Relaxed structures: Fm-3m ZrO2(111) on P63mc CdSe(10-10)

8 cells of ZrO2(111) on 3 of CdSe(10-10), with [10-1] along [0001]; the film is strained by +4.3% and −1.9% in the plane and −1.0% along its normal. The learned potential PET-MAD placed the film on the substrate, for up to three pairs of terminations. DFT then relaxed up to 6 Å on each side of the interface, with the rest of the substrate held and the rest of the film rigid, and the same atoms of each slab alone.

The interface (36 Cd, 112 O, 36 Se and 56 Zr atoms), relaxed in r2SCAN+rVV10:
240
Lattice="0 7.0487 0 -12.9854 0 0 0 0 56" pbc="T T F"
Se -10.822 4.154 7.34
Se -6.494 4.154 7.34
Se -2.165 4.154 7.34
Cd -10.818 6.536 8.177
Cd -6.49 6.536 8.177
Cd -2.161 6.536 8.177
Cd -8.657 3.524 8.688
Cd -4.328 3.524 8.688
Cd 0 3.524 8.688
Se -8.656 0.805 8.808
Se -4.327 0.805 8.808
Se 0.001 0.805 8.808
Se -8.658 4.354 11.242
Se -4.329 4.354 11.242
Se -0.001 4.354 11.242
Cd -8.656 7.003 11.328
Cd -4.328 7.003 11.328
Cd 0.001 7.003 11.328
Se -10.821 0.87 12.52
Se -6.493 0.87 12.52
Se -2.164 0.87 12.52
Cd -10.821 3.523 12.52
Cd -6.493 3.523 12.52
Cd -2.164 3.523 12.52
Se -10.821 4.394 15.019
Se -6.493 4.394 15.019
Se -2.164 4.394 15.019
Cd -10.821 7.047 15.019
Cd -6.493 7.047 15.019
Cd -2.164 7.047 15.019
Se -8.657 0.87 16.269
Se -4.329 0.87 16.269
Se 0 0.87 16.269
Cd -8.657 3.523 16.269
Cd -4.329 3.523 16.269
Cd 0 3.523 16.269
Se -8.657 4.394 18.768
Se -4.329 4.394 18.768
Se 0 4.394 18.768
Cd -8.657 7.047 18.768
Cd -4.329 7.047 18.768
Cd 0 7.047 18.768
Se -10.821 0.87 20.017
Se -6.493 0.87 20.017
Se -2.164 0.87 20.017
Cd -10.821 3.523 20.017
Cd -6.493 3.523 20.017
Cd -2.164 3.523 20.017
Se -10.821 4.394 22.516
Se -6.493 4.394 22.516
Se -2.164 4.394 22.516
Cd -10.821 7.047 22.516
Cd -6.493 7.047 22.516
Cd -2.164 7.047 22.516
Se -8.653 0.91 23.686
Se -4.336 0.86 23.708
Cd -4.33 3.494 23.702
Cd -12.982 3.495 23.76
Cd -8.659 3.56 23.794
Se -12.968 0.837 23.851
Cd -8.575 0.063 26.157
Se -4.341 4.342 26.172
Cd -4.461 7.009 26.179
Se -8.731 4.431 26.302
Se -0.086 4.396 26.286
Cd -12.845 0.052 26.429
Cd -2.243 3.125 27.158
Cd -10.929 3.394 27.34
Cd -6.527 3.419 27.297
Se -2.259 0.557 27.417
Se -10.576 0.827 27.63
Se -6.524 0.755 27.573
O -5.827 4.204 29.293
O -2.191 2.881 29.427
O -11.516 4.291 29.61
O -12.565 0.756 29.688
O -8.473 5.976 29.68
O -8.419 2.655 29.763
O -4.944 0.832 30.018
O -1.858 6.24 30.152
Zr -2.89 1.046 30.297
Zr -9.238 0.78 30.434
Zr -9.386 4.341 30.439
Zr -12.623 5.982 30.436
Zr -6.201 6.021 30.405
Zr -6.143 2.547 30.492
Zr -12.602 2.52 30.62
Zr -2.743 4.422 30.669
O -7.3 0.743 31.079
O -10.628 2.288 31.113
O -4.35 5.611 31.148
O -10.604 6.295 31.136
O -4.097 2.874 31.216
O -0.711 4.237 31.2
O -7.278 4.399 31.339
O -1.218 1.508 31.507
O -3.308 0.726 32.425
O -9.588 4.303 32.478
O -12.758 6.18 32.49
O -6.186 2.482 32.602
O -9.283 0.866 32.664
O -6.162 6.22 32.704
O -12.487 2.68 32.781
O -2.776 4.43 32.766
Zr -3.978 2.523 33.333
Zr -10.442 2.574 33.347
Zr -4.074 6.128 33.308
Zr -7.23 0.831 33.381
Zr -0.675 0.869 33.406
Zr -7.138 4.344 33.393
Zr -0.724 4.413 33.403
Zr -10.435 6.118 33.35
O -11.551 0.775 34.048
O -5.113 4.3 34.025
O -8.37 6.031 34.045
O -1.857 2.532 34.057
O -8.31 2.682 34.093
O -11.552 4.49 34.112
O -1.779 6.232 34.098
O -5.074 0.874 34.17
O -7.154 0.854 35.547
O -0.661 0.854 35.547
O -10.4 2.616 35.547
O -3.908 2.616 35.547
O -7.154 4.378 35.547
O -0.661 4.378 35.547
O -10.4 6.14 35.547
O -3.908 6.14 35.547
Zr -11.493 0.853 36.268
Zr -5 0.853 36.268
Zr -8.246 2.616 36.268
Zr -1.754 2.616 36.268
Zr -11.493 4.378 36.268
Zr -5 4.378 36.268
Zr -8.246 6.14 36.268
Zr -1.754 6.14 36.268
O -9.34 0.853 36.989
O -2.847 0.853 36.989
O -12.586 2.615 36.989
O -6.094 2.615 36.989
O -9.34 4.378 36.989
O -2.847 4.378 36.989
O -12.586 6.14 36.989
O -6.094 6.14 36.989
O -11.482 0.854 38.452
O -4.99 0.854 38.452
O -8.236 2.616 38.452
O -1.743 2.616 38.452
O -11.482 4.378 38.452
O -4.99 4.378 38.452
O -8.236 6.14 38.452
O -1.743 6.14 38.452
Zr -9.329 0.853 39.173
Zr -2.836 0.853 39.173
Zr -12.575 2.616 39.173
Zr -6.082 2.616 39.173
Zr -9.329 4.378 39.173
Zr -2.836 4.378 39.173
Zr -12.575 6.14 39.173
Zr -6.082 6.14 39.173
O -7.176 0.853 39.894
O -0.683 0.853 39.894
O -10.422 2.615 39.894
O -3.929 2.615 39.894
O -7.176 4.378 39.894
O -0.683 4.378 39.894
O -10.422 6.14 39.894
O -3.929 6.14 39.894
O -9.318 0.854 41.358
O -2.825 0.854 41.358
O -12.565 2.616 41.358
O -6.072 2.616 41.358
O -9.318 4.378 41.358
O -2.825 4.378 41.358
O -12.565 6.14 41.358
O -6.072 6.14 41.358
Zr -7.164 0.853 42.078
Zr -0.672 0.853 42.078
Zr -10.411 2.616 42.078
Zr -3.918 2.616 42.078
Zr -7.164 4.378 42.078
Zr -0.672 4.378 42.078
Zr -10.411 6.14 42.078
Zr -3.918 6.14 42.078
O -11.504 0.853 42.799
O -5.011 0.853 42.799
O -8.258 2.615 42.799
O -1.765 2.615 42.799
O -11.504 4.378 42.799
O -5.011 4.378 42.799
O -8.258 6.14 42.799
O -1.765 6.14 42.799
O -7.104 0.852 44.262
O -0.611 0.852 44.262
O -10.35 2.614 44.262
O -3.857 2.614 44.262
O -7.104 4.377 44.262
O -0.611 4.377 44.262
O -10.35 6.139 44.262
O -3.857 6.139 44.262
Zr -11.413 0.85 44.979
Zr -4.92 0.85 44.979
Zr -8.166 2.612 44.979
Zr -1.674 2.612 44.979
Zr -11.413 4.374 44.979
Zr -4.92 4.374 44.979
Zr -8.166 6.136 44.979
Zr -1.674 6.136 44.979
O -9.263 0.852 45.706
O -2.771 0.852 45.706
O -12.51 2.614 45.706
O -6.017 2.614 45.706
O -9.263 4.376 45.706
O -2.771 4.376 45.706
O -12.51 6.138 45.706
O -6.017 6.138 45.706
O -11.323 0.853 47.123
O -4.831 0.853 47.123
O -8.077 2.615 47.123
O -1.584 2.615 47.123
O -11.323 4.378 47.123
O -4.831 4.378 47.123
O -8.077 6.14 47.123
O -1.584 6.14 47.123
Zr -9.343 0.851 47.844
Zr -2.85 0.851 47.844
Zr -12.589 2.613 47.844
Zr -6.096 2.613 47.844
Zr -9.343 4.375 47.844
Zr -2.85 4.375 47.844
Zr -12.589 6.137 47.844
Zr -6.096 6.137 47.844
O -6.89 0.853 48.665
O -0.397 0.853 48.665
O -10.136 2.616 48.665
O -3.643 2.616 48.665
O -6.89 4.378 48.665
O -0.397 4.378 48.665
O -10.136 6.14 48.665
O -3.643 6.14 48.665

The strained slab of Fm-3m ZrO2(111) alone (112 O and 56 Zr atoms), relaxed in r2SCAN+rVV10:
168
Lattice="0 7.0487 0 -12.9854 0 0 0 0 33.6" pbc="T T F"
O -2.395 2.587 7.201
O -8.89 6.111 7.202
O -11.85 0.771 7.438
O -5.365 4.295 7.435
O -5.253 0.906 7.514
O -8.328 2.615 7.548
O -11.748 4.43 7.513
O -1.833 6.141 7.546
Zr -6.294 2.609 8.134
Zr -12.786 6.134 8.135
Zr -2.945 0.932 8.238
Zr -9.437 4.456 8.24
Zr -9.38 0.749 8.261
Zr -12.507 2.582 8.306
Zr -2.884 4.275 8.261
Zr -6.015 6.105 8.305
O -7.43 0.558 8.932
O -10.551 2.546 8.882
O -0.936 4.082 8.933
O -4.059 6.067 8.88
O -0.948 1.126 8.972
O -7.442 4.649 8.973
O -4.041 2.649 9.088
O -10.535 6.17 9.09
O -6.37 2.59 10.195
O -12.865 6.114 10.195
O -2.952 0.752 10.397
O -9.383 0.931 10.445
O -9.443 4.276 10.4
O -2.889 4.455 10.446
O -12.533 2.622 10.457
O -6.04 6.146 10.457
Zr -0.753 0.817 11.094
Zr -7.248 0.864 11.099
Zr -10.496 2.601 11.115
Zr -3.92 2.598 11.148
Zr -7.245 4.34 11.094
Zr -0.756 4.389 11.1
Zr -10.412 6.122 11.15
Zr -4.003 6.125 11.114
O -11.606 0.742 11.808
O -5.103 0.942 11.833
O -1.842 2.588 11.783
O -5.113 4.267 11.808
O -11.596 4.467 11.833
O -8.334 6.113 11.783
O -8.266 2.622 11.892
O -1.774 6.147 11.892
O -7.161 0.846 13.3
O -0.669 0.846 13.3
O -10.408 2.608 13.3
O -3.915 2.608 13.3
O -7.161 4.37 13.3
O -0.669 4.37 13.3
O -10.408 6.133 13.3
O -3.915 6.133 13.3
Zr -11.5 0.846 14.021
Zr -5.008 0.846 14.021
Zr -8.254 2.608 14.021
Zr -1.761 2.608 14.021
Zr -11.5 4.37 14.021
Zr -5.008 4.37 14.021
Zr -8.254 6.132 14.021
Zr -1.761 6.132 14.021
O -9.347 0.846 14.742
O -2.855 0.846 14.742
O -12.594 2.608 14.742
O -6.101 2.608 14.742
O -9.347 4.37 14.742
O -2.855 4.37 14.742
O -12.594 6.132 14.742
O -6.101 6.132 14.742
O -11.49 0.846 16.206
O -4.997 0.846 16.206
O -8.243 2.608 16.206
O -1.751 2.608 16.206
O -11.49 4.37 16.206
O -4.997 4.37 16.206
O -8.243 6.133 16.206
O -1.751 6.133 16.206
Zr -9.336 0.846 16.926
Zr -2.843 0.846 16.926
Zr -12.582 2.608 16.926
Zr -6.09 2.608 16.926
Zr -9.336 4.37 16.926
Zr -2.843 4.37 16.926
Zr -12.582 6.132 16.926
Zr -6.09 6.132 16.926
O -7.183 0.846 17.647
O -0.69 0.846 17.647
O -10.429 2.608 17.647
O -3.937 2.608 17.647
O -7.183 4.37 17.647
O -0.69 4.37 17.647
O -10.429 6.132 17.647
O -3.937 6.132 17.647
O -9.325 0.846 19.111
O -2.833 0.846 19.111
O -12.572 2.608 19.111
O -6.079 2.608 19.111
O -9.325 4.37 19.111
O -2.833 4.37 19.111
O -12.572 6.133 19.111
O -6.079 6.133 19.111
Zr -7.172 0.846 19.831
Zr -0.679 0.846 19.831
Zr -10.418 2.608 19.831
Zr -3.925 2.608 19.831
Zr -7.172 4.37 19.831
Zr -0.679 4.37 19.831
Zr -10.418 6.132 19.831
Zr -3.925 6.132 19.831
O -11.511 0.846 20.552
O -5.019 0.846 20.552
O -8.265 2.608 20.552
O -1.772 2.608 20.552
O -11.511 4.37 20.552
O -5.019 4.37 20.552
O -8.265 6.132 20.552
O -1.772 6.132 20.552
O -7.111 0.845 22.015
O -0.618 0.845 22.015
O -10.357 2.607 22.015
O -3.865 2.607 22.015
O -7.111 4.369 22.015
O -0.618 4.369 22.015
O -10.357 6.131 22.015
O -3.865 6.131 22.015
Zr -11.42 0.842 22.732
Zr -4.928 0.842 22.732
Zr -8.174 2.605 22.732
Zr -1.681 2.605 22.732
Zr -11.42 4.367 22.732
Zr -4.928 4.367 22.732
Zr -8.174 6.129 22.732
Zr -1.681 6.129 22.732
O -9.271 0.844 23.459
O -2.778 0.844 23.459
O -12.517 2.606 23.459
O -6.024 2.606 23.459
O -9.271 4.368 23.459
O -2.778 4.368 23.459
O -12.517 6.131 23.459
O -6.024 6.131 23.459
O -11.331 0.846 24.876
O -4.838 0.846 24.876
O -8.084 2.608 24.876
O -1.592 2.608 24.876
O -11.331 4.37 24.876
O -4.838 4.37 24.876
O -8.084 6.132 24.876
O -1.592 6.132 24.876
Zr -9.35 0.843 25.597
Zr -2.857 0.843 25.597
Zr -12.597 2.605 25.597
Zr -6.104 2.605 25.597
Zr -9.35 4.367 25.597
Zr -2.857 4.367 25.597
Zr -12.597 6.13 25.597
Zr -6.104 6.13 25.597
O -6.897 0.846 26.418
O -0.405 0.846 26.418
O -10.144 2.608 26.418
O -3.651 2.608 26.418
O -6.897 4.37 26.418
O -0.405 4.37 26.418
O -10.144 6.133 26.418
O -3.651 6.133 26.418
